Relaxed structures from a DFT study of the reaction NH3(g) → NH2* + H* (dissociative adsorption; NH2 goes to the Si atom and H to the C atom) at an atom of a step's edge and a top atom bonded to it (bare Si and bare C) on otherwise H-covered 4H-SiC(000-1) with bilayer steps

They can include metastable forms and reference structures, such as a clean host or a free molecule. Learned potentials proposed many of the starting structures, and made any amorphous part.

A slab (C80H73NSi80), relaxed in r2SCAN+rVV10 with the first 96 atoms held:
234
Lattice="12.2996 0 0 0 21.3035 0 0 0 20" pbc="T T F"
H 0 0 6
H 3.075 0 6
H 6.15 0 6
H 9.225 0 6
H 1.537 2.663 6
H 4.612 2.663 6
H 7.687 2.663 6
H 10.762 2.663 6
H 0 5.326 6
H 3.075 5.326 6
H 6.15 5.326 6
H 9.225 5.326 6
H 1.537 7.989 6
H 4.612 7.989 6
H 7.687 7.989 6
H 10.762 7.989 6
H 0 10.652 6
H 3.075 10.652 6
H 6.15 10.652 6
H 9.225 10.652 6
H 1.537 13.315 6
H 4.612 13.315 6
H 7.687 13.315 6
H 10.762 13.315 6
H 0 15.978 6
H 3.075 15.978 6
H 6.15 15.978 6
H 9.225 15.978 6
H 1.537 18.641 6
H 4.612 18.641 6
H 7.687 18.641 6
H 10.762 18.641 6
Si 0 0 7.49
Si 3.075 0 7.49
Si 6.15 0 7.49
Si 9.225 0 7.49
Si 1.537 2.663 7.49
Si 4.612 2.663 7.49
Si 7.687 2.663 7.49
Si 10.762 2.663 7.49
Si 0 5.326 7.49
Si 3.075 5.326 7.49
Si 6.15 5.326 7.49
Si 9.225 5.326 7.49
Si 1.537 7.989 7.49
Si 4.612 7.989 7.49
Si 7.687 7.989 7.49
Si 10.762 7.989 7.49
Si 0 10.652 7.49
Si 3.075 10.652 7.49
Si 6.15 10.652 7.49
Si 9.225 10.652 7.49
Si 1.537 13.315 7.49
Si 4.612 13.315 7.49
Si 7.687 13.315 7.49
Si 10.762 13.315 7.49
Si 0 15.978 7.49
Si 3.075 15.978 7.49
Si 6.15 15.978 7.49
Si 9.225 15.978 7.49
Si 1.537 18.641 7.49
Si 4.612 18.641 7.49
Si 7.687 18.641 7.49
Si 10.762 18.641 7.49
C 0 1.775 8.117
C 3.075 1.775 8.117
C 6.15 1.775 8.117
C 9.225 1.775 8.117
C 1.537 4.438 8.117
C 4.612 4.438 8.117
C 7.687 4.438 8.117
C 10.762 4.438 8.117
C 0 7.101 8.117
C 3.075 7.101 8.117
C 6.15 7.101 8.117
C 9.225 7.101 8.117
C 1.537 9.764 8.117
C 4.612 9.764 8.117
C 7.687 9.764 8.117
C 10.762 9.764 8.117
C 0 12.427 8.117
C 3.075 12.427 8.117
C 6.15 12.427 8.117
C 9.225 12.427 8.117
C 1.537 15.09 8.117
C 4.612 15.09 8.117
C 7.687 15.09 8.117
C 10.762 15.09 8.117
C 0 17.753 8.117
C 3.075 17.753 8.117
C 6.15 17.753 8.117
C 9.225 17.753 8.117
C 1.537 20.416 8.117
C 4.612 20.416 8.117
C 7.687 20.416 8.117
C 10.762 20.416 8.117
Si 0 1.778 10.002
Si 3.074 1.776 10.002
Si 6.15 1.775 10.001
Si 9.226 1.775 10.001
Si 1.536 4.443 9.998
Si 4.608 4.435 9.992
Si 7.69 4.434 9.993
Si 10.764 4.441 9.998
Si 0.002 7.107 10
Si 3.063 7.12 9.995
Si 6.152 7.11 10.001
Si 9.232 7.106 9.995
Si 1.543 9.76 10.003
Si 4.602 9.769 10.016
Si 7.69 9.763 9.999
Si 10.769 9.763 10
Si 0.005 12.421 9.999
Si 3.082 12.421 10.003
Si 6.139 12.423 10.001
Si 9.225 12.423 9.998
Si 1.54 15.087 10.009
Si 4.612 15.088 10.009
Si 7.686 15.088 10.008
Si 10.763 15.088 10.008
Si 0.001 17.745 10.014
Si 3.075 17.745 10.014
Si 6.15 17.745 10.014
Si 9.225 17.745 10.014
Si 1.537 20.42 9.986
Si 4.612 20.42 9.986
Si 7.687 20.42 9.986
Si 10.763 20.42 9.986
C 1.537 0.888 10.591
C 4.612 0.889 10.591
C 7.687 0.889 10.591
C 10.763 0.888 10.591
C 0 3.554 10.591
C 3.074 3.553 10.591
C 6.149 3.555 10.59
C 9.226 3.553 10.591
C 1.537 6.215 10.582
C 4.605 6.213 10.576
C 7.692 6.21 10.579
C 10.762 6.215 10.583
C 0 8.873 10.633
C 3.067 8.871 10.633
C 6.162 8.863 10.647
C 9.227 8.873 10.632
C 1.539 11.533 10.63
C 4.612 11.544 10.637
C 7.687 11.535 10.627
C 10.763 11.533 10.63
C 0 14.194 10.628
C 3.075 14.197 10.629
C 6.151 14.198 10.628
C 9.225 14.195 10.628
C 0 19.537 10.567
C 3.075 19.537 10.567
C 6.15 19.537 10.567
C 9.225 19.537 10.567
C 1.537 16.867 10.664
C 4.613 16.868 10.664
C 7.688 16.867 10.664
C 10.763 16.867 10.663
H 1.537 0.881 11.692
H 4.612 0.88 11.692
H 7.688 0.881 11.692
H 10.763 0.882 11.692
H 6.149 3.546 11.692
H 0 3.558 11.693
H 3.073 3.555 11.693
H 9.227 3.553 11.692
H 1.539 6.21 11.682
H 4.489 6.177 11.669
H 7.752 6.173 11.675
H 10.766 6.203 11.683
H 0 19.583 11.661
H 3.075 19.583 11.661
H 6.15 19.582 11.661
H 9.225 19.583 11.661
Si 0.014 8.868 12.515
Si 3.129 8.909 12.546
Si 9.224 8.892 12.506
Si 6.093 9.044 12.513
Si 1.546 11.514 12.523
Si 7.687 11.544 12.516
Si 10.767 11.52 12.52
Si 0.003 14.172 12.517
Si 3.077 14.167 12.518
Si 6.147 14.172 12.517
Si 9.227 14.179 12.516
Si 4.607 11.474 12.569
Si 1.538 16.842 12.565
Si 4.612 16.842 12.565
Si 7.687 16.844 12.565
Si 10.764 16.844 12.564
H 5.819 6.527 12.805
H 3.103 7.472 13.02
H 12.295 7.463 13.036
H 9.187 7.482 13.05
C 1.544 9.733 13.123
C 10.765 9.733 13.123
C 7.69 9.756 13.12
C 0.002 12.396 13.116
C 3.072 12.401 13.121
C 6.151 12.404 13.118
C 9.231 12.404 13.116
C 1.539 15.051 13.114
C 4.612 15.052 13.115
C 7.688 15.052 13.114
C 10.765 15.053 13.114
C 4.611 9.749 13.158
C 0.001 17.604 13.312
C 3.075 17.603 13.313
C 6.15 17.603 13.313
C 9.226 17.603 13.312
H 0.003 18.694 13.299
H 3.074 18.693 13.299
H 6.15 18.694 13.299
H 9.226 18.694 13.299
N 6.167 7.299 13.372
H 7.115 7.079 13.672
H 5.559 7.409 14.183
H 1.552 9.748 14.222
H 10.766 9.742 14.222
H 7.674 9.796 14.218
H 0.003 12.404 14.217
H 3.064 12.4 14.221
H 6.162 12.406 14.218
H 9.226 12.412 14.216
H 1.539 15.037 14.215
H 4.612 15.038 14.216
H 7.688 15.039 14.215
H 10.764 15.04 14.215
H 0.001 17.304 14.369
H 3.075 17.303 14.369
H 6.15 17.304 14.369
H 9.226 17.303 14.369
